Relaxed structures from a DFT study of the aqueous cleavage of the Sc-O bond of ScF2(H2O)-OSc(OH)2(H2O) (a cluster model of Sc2O3) by water; 3 further explicit waters, hydrolysis

They can include metastable forms and fragments. Learned potentials proposed many of the starting structures.

The reactants' complex (2 F, 14 H, 9 O and 2 Sc atoms, singlet), relaxed in B3LYP-D4 in a continuum of water:
27
pbc="F F F"
O 1.25 -3.715 0.768
Sc 0.742 -1.873 0.25
O 0.435 -1.493 -1.71
O 2.582 -0.995 0.341
O 0.009 -0.204 1.305
Sc 0.015 1.746 0.575
O 0.145 1.07 -1.537
F 0.151 2.751 2.22
F -1.953 1.749 0.414
O -3.069 -0.566 -0.307
O -1.409 -2.507 0.487
O 0.243 3.723 -0.469
O 2.213 1.518 0.465
H 0.618 -4.431 0.914
H -0.302 -1.923 -2.165
H 0.24 0.063 -1.686
H 3.33 -1.312 -0.183
H -0.765 -0.395 1.856
H 0.822 1.49 -2.089
H -3.955 -0.6 0.082
H -2.694 0.305 -0.027
H -1.686 -3.348 0.092
H -2.076 -1.821 0.198
H -0.022 4.537 -0.011
H -0.046 3.826 -1.39
H 2.46 0.516 0.405
H 2.721 1.886 1.203

The products' complex (2 F, 14 H, 9 O and 2 Sc atoms, singlet), relaxed in B3LYP-D4 in a continuum of water:
27
pbc="F F F"
O -2.152 -1.608 -0.55
Sc -0.918 -1.989 0.985
O -0.53 -0.244 1.962
O 0.733 -2.458 -0.026
O -1.562 -3.338 2.238
Sc 0.271 1.437 -1.72
O 1.561 -0.071 -0.72
F -0.839 2.879 -2.384
F 1.428 1.374 -3.267
O 1.751 1.189 1.724
O -1.022 1.503 0.078
O -0.985 -0.196 -2.338
O 1.494 2.804 -0.461
H -3.083 -1.364 -0.445
H -1 -0.055 2.788
H 1.889 0.251 0.148
H 1.441 -3.053 0.255
H -2.028 -4.177 2.127
H 1.273 -1.021 -0.54
H 2.354 1.13 2.479
H 0.936 0.662 1.956
H -0.891 0.854 0.84
H -1.977 1.573 -0.068
H -0.69 -0.792 -3.044
H -1.48 -0.769 -1.638
H 1.666 2.403 0.429
H 2.359 3.076 -0.808

A reactant or product on its own (2 F, 3 H, 2 O and 1 Sc atoms, singlet), relaxed in B3LYP-D4 in a continuum of water:
8
pbc="F F F"
O -1.843 -0.564 -0.01
Sc -0.283 0.474 0.446
O 1.238 -0.145 -0.942
F 0.323 0.186 2.232
F -0.641 2.324 0.13
H -2.168 -1.371 0.413
H 2.179 0.076 -0.834
H 1.196 -0.98 -1.437
